Relaxed structures: amorphous Si87Sr7B6 oxynitride with 23% N

A learned potential made each cell by melting and quenching, and DFT then relaxed it at 0 K.

A cell of the glass, with its volume free (B2N14O47Si31Sr3), relaxed in r2SCAN+rVV10:
97
Lattice="10.872 0 0 0 10.872 0 0 0 10.872" pbc="T T T"
O 6.302 2.509 0.013
Si 2.077 3.329 0.217
O 8.854 9.372 0.216
Si 1.985 8.635 0.39
Si 10.292 10.022 0.4
O 0.717 2.44 0.494
Si 4.721 2.203 0.617
O 0.421 8.803 0.742
N 7.729 6.87 0.821
Si 3.148 10.768 0.971
O 9.7 5.005 1.077
N 6.372 9.268 1.134
N 4.682 0.567 1.231
Sr 5.001 7.184 1.225
Si 7.874 8.575 1.304
O 10.279 0.284 1.602
Si 6.787 2.762 1.597
O 2.04 4.263 1.579
N 2.944 9.174 1.702
Si 0.511 1.494 1.773
Si 8.4 5.562 1.9
Si 6.07 10.687 1.934
O 7.148 1.163 2.042
N 5.156 3.216 1.963
N 2.09 0.91 2.102
N 7.703 3.972 2.439
O 8.607 8.822 2.778
O 10.654 2.275 3.046
Si 2.042 5.067 2.952
O 1.38 6.524 3.066
O 3.637 5.126 3.292
O 8.68 6.222 3.306
Si 4.527 3.748 3.426
Si 3.025 9.186 3.406
O 4.299 8.184 3.576
O 6.118 10.238 3.575
Si 2.737 1.181 3.713
Sr 8.776 0.218 3.802
O 6.749 7.628 3.845
O 3.702 2.459 3.987
O 3.454 10.646 4.025
O 1.359 4.167 4.107
O 1.674 8.85 4.149
Si 7.273 3.83 4.157
Si 8.546 7.671 4.167
Si 5.689 8.76 4.251
Si 0.542 2.829 4.399
O 5.735 4.278 4.363
Si 0.812 7.47 4.358
O 7.272 2.236 4.613
N 10.155 7.839 4.638
O 1.484 1.543 4.734
O 8.176 4.6 5.246
O 10.373 3.238 5.541
N 1.779 6.807 5.771
O 7.939 8.043 5.814
O 5.148 8.99 5.771
B 2.735 5.833 5.959
O 5.66 0.595 6.142
Si 6.813 1.731 6.164
O 8.149 0.731 6.324
Si 9.393 4.343 6.253
O 3.595 5.015 6.317
O 9.945 5.747 6.803
Si 5.412 10.084 6.94
O 6.431 2.899 7.132
B 8.932 0.178 7.327
Si 1.569 7.494 7.344
Si 7.953 8.568 7.335
O 9.119 9.716 7.422
O 9.019 3.602 7.626
O 0.064 7.838 7.833
O 2.534 8.696 7.756
O 6.628 9.415 7.781
O 1.699 0.205 8.003
O 4.29 10.457 8.048
N 9.687 1.019 8.152
Si 9.845 6.661 8.169
Sr 4.983 4.277 8.349
O 2.058 6.277 8.305
N 8.282 7.323 8.537
Si 9.821 2.635 8.603
Si 2.83 10.057 8.578
Si 0.413 0.801 8.734
O 0.602 2.449 8.706
N 10.531 5.815 9.527
Si 1.374 5.962 9.729
O 5.767 6.468 9.755
O 7.976 5.067 9.866
Si 7.353 6.579 9.907
O 1.919 4.507 10.009
O 9.456 3.131 10.098
O 0.125 10.826 10.079
N 2.698 9.929 10.302
Si 9.483 4.728 10.37
N 3.397 2.469 10.577
O 2.089 7.078 10.757

A cell of the glass, with its volume free (B2N14O48Si32Sr2), relaxed in r2SCAN+rVV10:
98
Lattice="11.0793 0 0 0 11.0793 0 0 0 11.0793" pbc="T T T"
Si 3.136 4.655 0.166
O 0.403 5.697 0.205
N 2.746 1.081 0.343
O 11.063 1.276 0.314
Si 3.459 7.588 0.334
Si 1.198 0.225 0.398
N 8.671 2.421 0.928
B 5.3 2.982 0.85
O 2.042 7.959 1.132
O 6.282 3.894 1.23
Si 10.267 2.289 1.289
N 6.988 9.338 1.353
O 5.215 1.794 1.538
O 0.132 3.548 1.515
Si 0.845 4.981 1.639
O 4.509 10.393 1.595
Si 3.909 0.807 1.692
N 2.536 4.877 1.721
Si 7.824 3.531 1.767
N 4.375 7.759 1.814
O 1.324 10.623 1.879
Si 5.488 9.129 2.028
O 8.425 5.055 2.083
Si 2.792 8.044 2.596
Sr 8.227 0.132 2.659
Sr 4.84 5.458 2.729
O 10.379 1.578 2.823
N 11.038 5.723 2.961
O 7.528 2.858 3.274
Si 9.329 5.661 3.306
Si 1.987 10.802 3.343
N 3.273 0.919 3.354
O 2.377 6.822 3.594
O 5.513 8.998 3.705
N 2.794 9.344 3.685
O 9.629 9.676 3.657
O 8.885 7.126 3.822
O 1.327 2.883 4.125
Si 0.173 1.71 4.17
Si 0.894 6.468 4.162
O 0.88 0.265 4.393
Si 9.698 8.382 4.532
O 3.642 4.301 4.564
O 8.91 4.673 4.571
Si 7.619 3.704 4.657
O 6.16 4.548 4.718
Si 4.223 9.243 4.694
O 0.14 7.715 4.814
Si 3.892 0.98 5.02
Si 2.123 3.875 5.083
O 1.24 5.285 5.297
N 5.068 2.122 5.392
O 10.291 2.164 5.363
O 4.556 10.635 5.408
Si 4.885 3.825 5.542
O 3.922 8.123 5.802
N 7.674 2.6 5.947
O 9.172 8.622 6.078
O 8.952 0.165 6.162
O 2.712 1.079 6.185
Si 9.087 1.75 6.349
Si 6.185 2.297 6.747
N 2.449 3.567 6.724
O 2.98 5.958 6.867
O 5.486 3.785 7.085
Si 8.95 9.881 7.05
O 0.08 4.207 7.174
Si 1.584 5.048 7.225
Si 3.388 7.466 7.197
Si 2.352 2.032 7.459
O 7.444 9.87 7.64
O 6.375 1.249 7.93
O 9.411 2.195 7.862
O 2.039 8.1 7.907
O 0.86 1.871 8.096
Si 10.755 3.011 8.19
O 4.68 7.542 8.17
O 10.021 10.013 8.264
B 1.099 7.362 8.647
O 5.092 10.139 8.619
Si 6.548 10.846 8.574
N 1.133 5.912 8.66
O 3.321 1.829 8.766
O 0.097 7.955 9.349
Si 5.087 8.646 9.263
O 10.558 3.772 9.609
Si 10.498 9.383 9.698
Si 0.669 4.838 9.94
O 6.536 8.338 9.945
O 7.182 10.853 10.068
N 2.054 3.832 10.174
Si 3.045 2.401 10.285
O 3.88 8.701 10.353
O 0.658 10.205 10.4
O 9.134 9.198 10.613
O 3.644 6.138 10.717
Si 7.49 9.389 10.837
N 4.303 3.378 11.011

A cell of the glass, with its volume free (B2N14O47Si31Sr3), relaxed in r2SCAN+rVV10:
97
Lattice="10.874 0 0 0 10.874 0 0 0 10.874" pbc="T T T"
Si 9.941 1.376 0
N 10.386 8.388 0.031
O 4.257 9.679 -0.001
O 1.953 1.783 0.063
Si 7.368 2.707 0.15
O 3.856 3.654 0.158
O 10.288 5.622 0.208
O 10.232 2.858 0.628
Si 1.521 0.376 0.721
Si 9.514 4.302 0.773
O 6.644 9.218 0.787
O 1.469 4.26 0.859
Si 4.307 5.023 0.928
N 10.7 0.216 0.998
O 8.186 7.052 1.01
Si 10.216 9.485 1.39
O 5.737 4.81 1.635
O 7.013 2.628 1.696
Si 7.505 8.307 1.787
O 1.105 6.606 2.142
O 8.768 9.289 2.121
N 2.479 0.371 2.164
Si 1.726 5.12 2.212
O 3.33 5.364 2.175
O 9.176 4.539 2.34
O 0.451 9.059 2.472
Si 6.005 3.509 2.623
Si 3.825 1.228 2.887
N 4.64 2.59 2.925
O 6.624 7.785 3.048
Si 1.006 7.74 3.298
O 1.09 4.382 3.491
Si 2.299 10.228 3.594
N 2.524 8.533 3.683
O 6.998 4.066 3.803
Si 8.492 4.74 3.806
O 6.277 10.377 3.754
N 3.864 0.064 4.137
O 8.329 6.306 4.172
O 9.151 0.087 4.267
O 0.144 2.155 4.27
B 5.021 10.099 4.341
O 0.982 10.616 4.487
O 0.238 7.291 4.586
Si 7.164 7.347 4.552
Si 7.686 10.308 4.627
Si 0.35 3.708 4.78
Si 10.595 0.741 4.925
Si 3.396 8.033 5.033
N 9.524 4.172 5.081
O 3.8 6.479 5.104
O 7.933 8.73 5.066
O 4.794 8.937 5.061
O 6.248 6.684 5.719
O 7.096 0.165 5.917
O 1.245 3.919 6.095
O 7.476 2.804 6.25
Sr 10.402 8.872 6.158
Si 4.841 5.936 6.262
O 4.864 4.386 6.434
O 2.433 8.203 6.39
N 10.493 0.569 6.552
Si 8.784 3.718 6.56
Si 7.06 1.394 6.904
Sr 3.272 2.866 7.127
O 5.508 1.364 7.513
O 9.905 2.992 7.511
O 8.396 4.9 7.632
N 4.17 6.639 7.828
Si 9.88 1.346 7.853
Si 2.923 7.824 7.902
N 8.186 1.075 8.117
Sr 0.448 5.057 8.109
O 3.547 9.211 8.421
O 10.631 9.227 8.389
B 5.126 0.588 8.605
O 3.809 0.706 9.005
O 6.286 5.421 9.037
O 1.645 7.553 8.951
O 2.012 3.705 9.124
Si 7.873 5.219 9.162
Si 5.127 6.52 9.27
N 6.109 10.615 9.293
O 10.536 1.272 9.35
O 8.745 6.607 9.38
Si 7.325 0.9 9.528
O 5.87 7.934 9.538
Si 0.632 8.845 9.62
Si 3.263 10.161 9.685
O 6.337 2.267 9.851
Si 5.75 9.318 10.346
N 1.729 10.038 10.335
N 8.178 4.157 10.525
O 4.323 6.181 10.648
Si 2.297 3.345 10.655
Si 9.421 6.996 10.825
N 8.277 1.197 10.872

A cell of the glass, with its volume free (B3N15O48Si32Sr2), relaxed in r2SCAN+rVV10:
100
Lattice="10.9945 0 0 0 10.9945 0 0 0 10.9945" pbc="T T T"
Si 5.785 6.5 0.112
O 6.859 5.333 0.217
N 10.944 5.793 0.201
Si 7.186 9.952 0.22
O 4.555 1.759 0.318
O 1.128 2.333 0.328
N 10.238 0.31 0.37
O 1.876 10.677 0.514
O 2.351 4.688 0.662
N 0.183 8.676 0.778
Si 10.22 7.23 0.941
N 3.251 8.208 0.869
O 8.556 9.48 0.935
N 7.544 2.707 1.031
Si 1.808 9.151 1.128
Si 1.791 3.35 1.34
Si 6.856 4.138 1.368
Si 10.064 9.938 1.351
O 6.13 10.018 1.436
O 5.762 7.295 1.505
O 5.24 3.937 1.71
Si 4.56 2.462 1.812
Si 4.348 7.832 2.158
N 2.964 2.61 2.355
N 9.727 7.129 2.532
O 0.733 3.479 2.627
O 7.597 4.669 2.73
O 1.918 9.39 2.755
O 5.334 1.542 2.888
O 3.825 6.493 2.952
Si 6.331 9.611 3.009
N 10.225 9.878 3.177
O 7.598 8.693 3.281
O 4.871 8.904 3.292
O 1.077 0.866 3.355
Si 1.687 2.342 3.465
B 6.458 1.27 3.584
Si 9.196 8.347 3.587
Si 0.899 10.264 3.669
Sr 10.969 5.534 3.821
O 6.676 10.944 3.935
O 7.388 2.178 4.03
Si 7.565 3.803 4.081
B 3.471 6.308 4.224
O 2.135 6.652 4.642
O 9.042 4.06 4.787
O 1.761 2.96 4.941
O 6.321 4.347 4.93
O 1.578 10.09 5.161
N 9.229 8.103 5.251
N 4.179 6.011 5.457
Sr 8.976 10.891 5.849
O 10.586 1.631 5.901
Si 5.742 5.475 5.934
O 6.704 6.771 5.905
Si 0.758 2.639 6.216
Si 2.837 6.826 6.166
Si 8.239 7.268 6.307
Si 2.7 9.931 6.344
Si 9.4 4.328 6.367
O 4.12 10.773 6.353
O 3.079 8.368 6.506
N 0.094 4.227 6.68
O 8.883 5.794 6.696
O 5.687 1.858 6.976
O 8.613 3.21 7.241
O 1.832 2.108 7.31
O 5.665 4.606 7.335
O 1.996 6.092 7.273
O 6.564 10.245 7.346
Si 5.31 0.295 7.373
O 7.978 8.063 7.709
O 1.943 10.431 7.67
Si 0.759 5.283 7.891
Si 5.614 3.147 8.047
Si 1.635 0.873 8.325
Si 7.609 9.458 8.447
O 10.676 6.352 8.504
N 8.918 10.47 8.57
Si 8.426 3.32 8.831
O 4.26 2.961 8.925
O 4.902 0.395 8.956
N 0.284 0.829 9.24
N 6.837 2.942 9.222
O 1.317 4.537 9.225
O 9.01 4.666 9.444
Si 9.714 0.423 9.643
O 2.606 1.137 9.614
O 9 2.033 9.736
Si 4.127 1.578 9.77
Si 9.832 5.991 9.869
O 6.866 9.057 9.888
N 4.574 6.734 10.09
O 2.181 6.909 10.151
Si 1.488 5.513 10.544
O 7.2 0.439 10.59
Si 7.411 2.013 10.597
O 9.058 7.181 10.657
B 3.42 7.311 10.657
Si 0.847 0.797 10.882

A cell of the glass, with its volume free (B2N14O49Si32Sr3), relaxed in r2SCAN+rVV10:
100
Lattice="11.0128 0 0 0 11.0128 0 0 0 11.0128" pbc="T T T"
Si 3.052 2.649 0.011
Si 2.016 8.008 0
N 3.857 8.432 0.002
N 8.648 9.997 0.037
Si 8.046 7.425 0.37
O 1.245 0.22 0.476
O 5.923 10.269 0.718
O 9.885 1.261 0.754
O 8.047 5.859 0.842
Si 9.92 2.867 0.874
O 8.377 3.322 1.007
Si 7.271 4.478 1.109
Si 4.487 9.632 1.215
Si 7.48 9.969 1.193
O 5.443 6.735 1.413
N 2.317 2.422 1.495
N 1.463 7.898 1.548
Si 2.033 0.697 1.842
N 7.571 8.337 1.768
O 1.489 5.21 1.855
N 3.396 10.68 1.977
Sr 10.6 9.629 2.087
N 10.77 3.315 2.327
Si 1.453 3.65 2.34
O 8.143 10.857 2.44
O 6.616 4.383 2.596
Si 1.314 6.669 2.63
Si 6.17 7.686 2.573
N 4.982 8.908 2.807
O 1.082 0.529 3.107
O 10.845 7.009 3.466
Si 3.799 9.985 3.561
Si 7.986 0.753 3.746
Si 9.791 3.41 3.742
O 6.778 6.706 3.732
O 8.86 2.099 3.755
O 2.249 3.691 3.791
O 8.88 4.768 3.773
O 6.438 1.075 3.87
Si 7.284 5.151 3.87
N 2.326 6.469 4.042
O 2.498 9.129 4.095
N 4.057 0.094 4.732
Si 2.775 4.971 4.684
O 4.342 5.044 4.98
O 8.51 10.862 5.016
Si 5.425 0.878 5.132
O 10.771 3.352 5.069
Si 10.674 7.109 5.099
Si 2.397 7.874 5.092
Sr 2.001 1.323 5.381
O 6.867 4.684 5.355
O 5.3 2.391 5.692
O 0.905 7.929 5.734
O 9.429 7.976 5.666
O 10.549 5.716 5.898
O 1.933 4.596 6.091
Si 0.299 4.352 6.238
Si 5.514 5.118 6.151
O 6.269 0.046 6.322
B 4.682 7.425 6.421
N 3.465 7.835 6.369
O 5.792 6.773 6.465
Si 7.811 10.745 6.475
O 10.521 10.112 6.873
O 0.318 1.594 7.024
Si 9.62 8.768 7.087
Si 5.022 2.739 7.277
O 8.115 9.393 7.302
O 8.659 0.933 7.411
N 5.003 4.398 7.527
N 3.584 1.966 7.558
Si 10.436 0.513 7.672
O 0.227 4.095 7.849
O 6.368 2.167 8.078
O 10.246 7.951 8.321
O 8.782 3.406 8.38
Si 7.877 2.071 8.475
Sr 2.732 4.885 8.534
O 2.148 0.09 8.907
Si 2.994 1.465 8.967
Si 10.095 4.1 9.036
O 9.864 5.654 9.288
N 10.518 0.242 9.36
O 2.043 2.689 9.702
Si 10.562 7.068 9.658
O 8.087 1.397 9.894
O 1.194 6.787 10.006
Si 1.009 10.716 9.977
O 4.669 5.985 10.065
O 1.143 9.13 10.185
O 3.921 1.414 10.395
O 6.723 7.623 10.359
Si 9.227 0.402 10.512
O 10.515 3.454 10.467
B 4.925 4.758 10.673
O 3.762 4.097 10.92
Si 5.187 7.295 10.892
O 9.622 7.578 10.893
O 6.127 4.248 10.994

A cell of the glass, with its volume free (B2N14O46Si31Sr2), relaxed in r2SCAN+rVV10:
95
Lattice="10.8997 0 0 0 10.8997 0 0 0 10.8997" pbc="T T T"
O 7.62 4.22 0.106
Si 1.113 7.964 0.119
Si 7.613 0.483 0.205
O 2.464 1.66 0.349
Si 3.49 2.93 0.459
N 0.132 3.983 0.497
Si 3.95 8.494 0.663
N 0.144 9.094 0.674
N 7.524 9.726 0.889
N 8.068 1.707 1.355
O 4.006 9.92 1.486
Si 7.515 3.434 1.595
O 3.791 7.275 1.758
O 3.68 3.171 2.047
Si 10.433 3.828 2.023
Si 0.27 9.756 2.168
O 8.853 4.114 2.286
N 6.123 3.583 2.37
O 9.898 10.739 2.423
Si 7.232 9.123 2.468
Si 9.198 1.268 2.617
O 10.514 2.251 2.617
O 1.689 10.551 2.636
O 6.036 8.019 2.698
B 4.859 3.539 2.818
Si 3.248 10.146 2.928
Si 4.545 7.593 3.175
O 8.48 8.406 3.205
O 6.687 10.45 3.232
O 0.436 4.474 3.276
O 0.219 8.619 3.329
Sr 1.903 2.271 3.711
O 3.667 8.843 3.79
O 3.723 0.494 3.87
O 8.454 1.264 4.09
O 4.363 3.792 4.111
Si 9.801 8.092 4.075
O 4.418 6.416 4.27
O 9.986 6.496 4.278
O 1.801 6.362 4.368
Si 7.186 0.341 4.54
Si 0.385 5.583 4.478
O 5.923 1.176 5.105
Si 3.137 6.229 5.28
Si 4.382 0.766 5.37
O 9.741 8.832 5.505
O 7.468 10.108 5.636
Si 4.266 3.616 5.701
O 3.606 2.126 5.803
O 0.365 4.921 5.966
N 3.038 4.73 6.209
O 3.249 7.438 6.313
O 5.721 3.612 6.447
Si 8.508 9.206 6.465
O 4.154 10.603 6.528
O 1.326 2.711 6.869
Si 1.468 4.303 7.026
O 7.834 7.858 7.015
N 1.481 0.022 7.077
O 7.683 1.671 7.289
Si 6.416 2.657 7.565
Si 0.833 1.373 7.7
O 8.997 10.177 7.666
Si 2.956 10.562 7.707
O 10.103 1.64 7.76
Si 2.853 7.611 7.859
O 1.245 7.348 7.953
Si 8.78 0.781 8.132
O 5.274 1.715 8.138
O 3.238 9.08 8.278
Si 8.046 7.243 8.536
N 0.918 4.742 8.626
O 6.967 3.621 8.748
N 9.478 6.418 8.708
Si 0.213 6.376 8.791
O 3.812 6.632 8.754
N 6.713 6.259 8.993
N 3.323 0.536 9.228
O 1.115 1.628 9.325
Sr 9.541 3.539 9.426
O 7.674 8.613 9.403
Si 4.906 1.079 9.591
Si 5.166 6.677 9.646
O 8.589 0.908 9.769
B 2.267 1.215 9.939
Si 6.616 4.776 9.856
N 6.146 0.058 10.18
Si 1.264 4.751 10.43
N 0.873 6.447 10.442
Si 6.594 9.254 10.403
O 5.17 5.227 10.488
N 5.268 8.172 10.541
O 4.831 2.397 10.595
O 2.776 4.209 10.657
O 2.61 8.425 10.7
